Relaxed structures: Pnma TiSi(210) on Imma BaAg2(011)

3 cells of TiSi(210) on 5 of BaAg2(011), with [1-20] along [31-1]; the film is strained by +2.6% and −4.3% in the plane and +0.3% along its normal. The learned potential PET-MAD placed the film on the substrate, for up to three pairs of terminations. DFT then relaxed up to 6 Å on each side of the interface, with the rest of the substrate held and the rest of the film rigid, and the same atoms of each slab alone.

The interface (40 Ag, 20 Ba, 60 Si and 60 Ti atoms), relaxed in r2SCAN+rVV10:
180
Lattice="-7.4243 -5.7813 0 9.8991 -11.5626 0 0 0 35.84" pbc="T T F"
Ba 2.477 -15.16 6.781
Ba 0.002 -9.379 6.781
Ba 4.951 -9.379 6.781
Ba -2.473 -3.597 6.781
Ba 2.477 -3.597 6.781
Ag 2.479 -11.672 7.216
Ag 7.428 -11.672 7.216
Ag -4.946 -5.891 7.216
Ag 0.004 -5.891 7.216
Ag 4.953 -5.891 7.216
Ag 0.004 -12.781 7.833
Ag 4.954 -12.781 7.833
Ag -2.471 -6.999 7.833
Ag 2.479 -6.999 7.833
Ag 0.004 -1.218 7.833
Ag 4.953 -15.309 9.14
Ag -2.471 -9.527 9.14
Ag 2.478 -9.527 9.14
Ag 7.428 -9.527 9.14
Ag 0.003 -3.746 9.14
Ag 2.478 -16.361 10.12
Ag 0.003 -10.58 10.12
Ag 4.952 -10.58 10.12
Ag -2.472 -4.798 10.12
Ag 2.478 -4.798 10.12
Ba 2.472 -12.921 10.239
Ba 7.422 -12.921 10.239
Ba -4.952 -7.14 10.239
Ba -0.002 -7.14 10.239
Ba 4.947 -7.14 10.239
Ag 5.001 -12.182 12.395
Ag -0.023 -12.16 12.461
Ag -2.491 -6.372 12.486
Ag 2.497 -6.369 12.506
Ag -0.008 -0.54 12.532
Ba 2.446 -9.721 12.84
Ba 0.012 -3.948 12.782
Ba -2.458 -9.779 12.949
Ba 7.435 -9.751 12.853
Ba -4.884 -3.97 13.039
Ag 2.503 -13.156 13.466
Ag -4.974 -7.433 13.554
Ag -0.038 -7.32 13.628
Ag 4.964 -7.41 13.743
Ag 7.458 -13.143 13.783
Ba 4.846 -11.958 15.585
Ag 2.571 -14.779 15.715
Ba 0.256 -12.274 15.804
Ag 2.277 -3.381 15.785
Ag -0.091 -8.954 15.947
Ba -2.642 -6.821 15.857
Ba 2.318 -6.504 15.879
Ba 0.084 -0.879 15.957
Ag -0.439 -4.326 16.092
Ag 7.488 -10.007 16.358
Ag 5.146 -8.572 16.403
Ag -2.71 -2.713 16.421
Ag -2.567 -10.173 16.493
Ag 2.58 -9.716 16.457
Ag -4.972 -4.276 16.643
Si 1.116 -8.567 18.345
Si -5.158 -8.353 18.255
Si 5.476 -6.495 18.278
Si -2.107 -4.726 18.342
Si 8.867 -10.409 18.415
Si 4.392 -12.489 18.541
Ti 2.361 -13.836 18.72
Ti 6.932 -11.942 18.72
Ti -0.907 -9.945 18.737
Ti 0.406 -4.183 18.727
Ti 3.63 -8.096 18.797
Ti -4.185 -6.05 18.821
Si 3.697 -16.115 19.026
Si 4.858 -10.291 19.037
Si -2.9 -8.39 19.022
Si -1.674 -2.532 19.037
Si 0.348 -12.294 19.054
Ti 6.877 -8.841 19.097
Si 1.569 -6.404 19.111
Ti 5.699 -14.581 19.156
Ti 2.337 -10.758 19.167
Ti -0.928 -6.856 19.189
Ti 3.572 -4.928 19.17
Ti 0.329 -1.082 19.26
Si 3.518 -14.558 20.874
Si 6.456 -10.794 20.889
Si 0.203 -10.723 20.873
Si -3.068 -6.859 20.896
Si 3.141 -6.929 20.92
Si -0.134 -3.08 20.908
Ti 1.553 -16.115 21.039
Ti -1.776 -12.258 20.975
Ti -5.048 -8.395 20.98
Ti 1.13 -8.399 21.022
Ti -2.152 -4.529 21.021
Ti 4.437 -12.237 21.102
Ti 1.49 -13.023 21.463
Ti 7.668 -12.997 21.495
Ti -1.805 -9.163 21.46
Ti 4.363 -9.139 21.497
Ti -5.106 -5.307 21.472
Ti 1.067 -5.271 21.511
Si 5.749 -14.581 21.679
Si 2.438 -10.727 21.68
Si 6.863 -8.643 21.659
Si -0.842 -6.874 21.692
Si 3.566 -4.776 21.688
Si 0.266 -0.933 21.724
Si 1.111 -14.995 23.299
Si 5.539 -12.924 23.321
Si -2.182 -11.146 23.292
Si 2.232 -9.062 23.303
Si -5.475 -7.296 23.303
Si -1.067 -5.208 23.309
Ti 3.602 -14.499 23.45
Ti 0.302 -10.645 23.45
Ti 6.508 -10.645 23.473
Ti -2.997 -6.791 23.45
Ti 3.208 -6.791 23.473
Ti -0.092 -2.937 23.473
Ti 3.522 -11.402 23.921
Ti 9.725 -11.404 23.941
Ti 0.223 -7.548 23.921
Ti 6.425 -7.55 23.941
Ti -3.077 -3.694 23.921
Ti 3.125 -3.695 23.941
Si 7.796 -12.977 24.082
Si 1.492 -12.83 24.091
Si 4.496 -9.122 24.082
Si -1.808 -8.976 24.091
Si 1.197 -5.268 24.082
Si -5.108 -5.121 24.091
Si 3.151 -13.45 25.705
Si 7.534 -11.319 25.706
Si -0.149 -9.596 25.705
Si 4.234 -7.465 25.706
Si -3.449 -5.741 25.705
Si 0.935 -3.611 25.706
Ti 1.091 -14.826 25.906
Ti 5.643 -12.931 25.882
Ti -2.209 -10.972 25.906
Ti 2.343 -9.076 25.882
Ti -5.508 -7.118 25.906
Ti -0.956 -5.222 25.882
Ti 4.328 -15.617 26.4
Ti 1.029 -11.763 26.4
Ti 5.532 -9.813 26.371
Ti -2.271 -7.909 26.4
Ti 2.232 -5.959 26.371
Ti -1.067 -2.105 26.371
Si 2.342 -17.13 26.486
Si -0.958 -13.275 26.486
Si 3.547 -11.295 26.475
Si -4.258 -9.421 26.486
Si 0.247 -7.44 26.475
Si -3.052 -3.586 26.475
Ti 3.082 -13.284 28.223
Ti 7.615 -11.365 28.203
Ti -0.217 -9.43 28.223
Ti 4.315 -7.511 28.203
Ti -3.517 -5.576 28.223
Ti 1.015 -3.656 28.203
Si 5.1 -11.803 28.347
Si 1.801 -7.948 28.347
Si -1.499 -4.094 28.347
Si 2.17 -15.607 28.393
Si -1.13 -11.753 28.393
Si -4.429 -7.899 28.393
Ti 0.139 -14.069 28.592
Ti 6.307 -14.022 28.617
Ti -3.16 -10.215 28.592
Ti 3.008 -10.168 28.617
Ti -6.46 -6.36 28.592
Ti -0.292 -6.314 28.617
Si 4.431 -15.592 29.083
Si 1.131 -11.738 29.083
Si 5.534 -9.643 29.084
Si -2.169 -7.883 29.083
Si 2.234 -5.788 29.084
Si -1.066 -1.934 29.084

The strained slab of Pnma TiSi(210) alone (60 Si and 60 Ti atoms), relaxed in r2SCAN+rVV10:
120
Lattice="-7.4243 -5.7813 0 9.8991 -11.5626 0 0 0 24" pbc="T T F"
Si 4.448 -12.461 6.633
Si 8.839 -10.36 6.629
Si 1.149 -8.607 6.633
Si 5.539 -6.506 6.629
Si -2.151 -4.753 6.633
Si 2.239 -2.651 6.629
Ti 2.406 -13.805 7.084
Ti 6.965 -11.933 7.073
Ti -0.893 -9.951 7.084
Ti 3.665 -8.079 7.073
Ti -4.193 -6.096 7.084
Ti 0.366 -4.225 7.073
Si 3.688 -16.13 7.264
Si 0.388 -12.276 7.264
Si 4.875 -10.286 7.323
Si -2.912 -8.422 7.264
Si 1.575 -6.432 7.323
Si -1.725 -2.578 7.323
Ti 5.662 -14.594 7.482
Ti 2.362 -10.74 7.482
Ti 6.896 -8.817 7.465
Ti -0.937 -6.886 7.482
Ti 3.597 -4.963 7.465
Ti 0.297 -1.109 7.465
Si 3.529 -14.608 9.179
Si 0.229 -10.753 9.179
Si 6.432 -10.789 9.205
Si -3.071 -6.899 9.179
Si 3.132 -6.935 9.205
Si -0.167 -3.081 9.205
Ti 1.533 -16.127 9.307
Ti -1.767 -12.272 9.307
Ti 4.434 -12.269 9.333
Ti -5.066 -8.418 9.307
Ti 1.134 -8.415 9.333
Ti -2.165 -4.561 9.333
Ti 1.494 -13.049 9.765
Ti 7.65 -12.999 9.8
Ti -1.805 -9.195 9.765
Ti 4.35 -9.145 9.8
Ti -5.105 -5.34 9.765
Ti 1.05 -5.291 9.8
Si 5.747 -14.61 9.99
Si 2.448 -10.756 9.99
Si 6.854 -8.649 9.989
Si -0.852 -6.902 9.99
Si 3.555 -4.794 9.989
Si 0.255 -0.94 9.989
Si 1.095 -15.027 11.602
Si 5.513 -12.944 11.61
Si -2.205 -11.173 11.602
Si 2.213 -9.09 11.61
Si -5.504 -7.319 11.602
Si -1.087 -5.236 11.61
Ti 3.58 -14.528 11.753
Ti 0.28 -10.674 11.753
Ti 6.485 -10.674 11.775
Ti -3.02 -6.82 11.753
Ti 3.186 -6.82 11.775
Ti -0.114 -2.966 11.775
Ti 3.5 -11.432 12.223
Ti 9.702 -11.433 12.244
Ti 0.2 -7.577 12.223
Ti 6.403 -7.579 12.244
Ti -3.099 -3.723 12.223
Ti 3.103 -3.725 12.244
Si 7.774 -13.006 12.385
Si 1.469 -12.859 12.393
Si 4.474 -9.152 12.385
Si -1.83 -9.005 12.393
Si 1.174 -5.297 12.385
Si -5.13 -5.151 12.393
Si 3.128 -13.479 14.007
Si 7.512 -11.348 14.008
Si -0.171 -9.625 14.007
Si 4.212 -7.494 14.008
Si -3.471 -5.771 14.007
Si 0.912 -3.64 14.008
Ti 1.069 -14.855 14.209
Ti 5.621 -12.96 14.185
Ti -2.231 -11.001 14.209
Ti 2.321 -9.106 14.185
Ti -5.531 -7.147 14.209
Ti -0.979 -5.251 14.185
Ti 4.306 -15.647 14.702
Ti 1.006 -11.792 14.702
Ti 5.51 -9.842 14.674
Ti -2.293 -7.938 14.702
Ti 2.21 -5.988 14.674
Ti -1.09 -2.134 14.674
Si 2.319 -17.159 14.788
Si -0.98 -13.305 14.788
Si 3.524 -11.324 14.777
Si -4.28 -9.45 14.788
Si 0.225 -7.47 14.777
Si -3.075 -3.615 14.777
Ti 3.06 -13.314 16.525
Ti 7.592 -11.394 16.505
Ti -0.24 -9.459 16.525
Ti 4.293 -7.54 16.505
Ti -3.539 -5.605 16.525
Ti 0.993 -3.686 16.505
Si 5.078 -11.832 16.649
Si 1.778 -7.978 16.649
Si -1.521 -4.123 16.649
Si 2.148 -15.637 16.696
Si -1.152 -11.783 16.696
Si -4.452 -7.928 16.696
Ti 0.117 -14.098 16.894
Ti 6.285 -14.052 16.919
Ti -3.183 -10.244 16.894
Ti 2.985 -10.197 16.919
Ti -6.482 -6.39 16.894
Ti -0.314 -6.343 16.919
Si 4.408 -15.621 17.386
Si 1.109 -11.767 17.386
Si 5.511 -9.672 17.386
Si -2.191 -7.912 17.386
Si 2.211 -5.818 17.386
Si -1.088 -1.963 17.386
